Relaxed point defects in AgTaCs2Te4 (Fddd)

Each is one defect in a periodic cell, named by the atoms that it adds and removes. Nearby atoms may have rearranged, and its site needn't be the most stable one. Unless it was free, the lattice is the bulk crystal's, which may come from another functional.

One Ag vacancy (Ag7Cs16Ta8Te32), relaxed in r2SCAN:
63
Lattice="12.9055 0 0 12.9055 15.4878 0 0 -7.7439 13.5749" pbc="T T T"
Cs 12.142 5.721 1.536
Cs 5.616 5.778 1.524
Cs 15.282 13.639 1.536
Cs 21.808 13.582 1.524
Te 5.535 0.379 1.845
Te 8.983 3.493 1.845
Te 11.988 0.492 1.895
Te 15.436 3.38 1.895
Te 8.726 8.137 1.852
Te 15.179 8.138 1.853
Te 12.246 11.221 1.853
Te 18.698 11.223 1.852
Ta 4.068 1.936 3.394
Ag 7.259 1.936 3.394
Ta 10.451 1.936 3.394
Ag 10.484 9.68 3.394
Ta 13.712 9.68 3.394
Ag 16.94 9.68 3.394
Ta 20.165 9.68 3.394
Te 8.983 0.379 4.943
Te 15.436 0.492 4.892
Te 11.988 3.38 4.892
Te 5.535 3.493 4.943
Te 12.246 8.138 4.935
Te 18.698 8.137 4.936
Te 15.179 11.221 4.935
Te 21.631 11.223 4.936
Cs 5.616 -1.906 5.264
Cs 12.142 -1.849 5.251
Cs 15.282 5.721 5.251
Cs 8.903 5.778 5.264
Cs 10.491 1.948 8.281
Cs 16.933 1.924 8.281
Cs 13.712 9.68 8.315
Cs 20.165 9.68 8.317
Te 4.18 -3.474 8.636
Te 10.637 -3.46 8.622
Te 7.117 -0.394 8.643
Te 20.307 4.266 8.643
Te 10.338 7.346 8.636
Te 16.787 7.332 8.622
Te 13.573 -0.384 8.651
Te 13.852 4.256 8.651
Ta 5.649 -1.936 10.181
Ag 8.879 -1.936 10.181
Ta 12.103 -1.936 10.181
Ag 15.33 -1.936 10.181
Ag 12.094 5.808 10.181
Ta 15.321 5.808 10.181
Ag 18.545 5.808 10.181
Ta 21.775 5.808 10.181
Te 7.117 -3.478 11.719
Te 13.573 -3.488 11.711
Te 10.637 -0.412 11.741
Te 17.086 -0.398 11.726
Te 10.338 4.27 11.726
Te 16.787 4.284 11.741
Te 20.307 7.35 11.719
Te 13.852 7.36 11.711
Cs 13.712 1.936 12.048
Cs 20.165 1.936 12.045
Cs 4.027 -5.796 12.082
Cs 10.491 -5.82 12.082
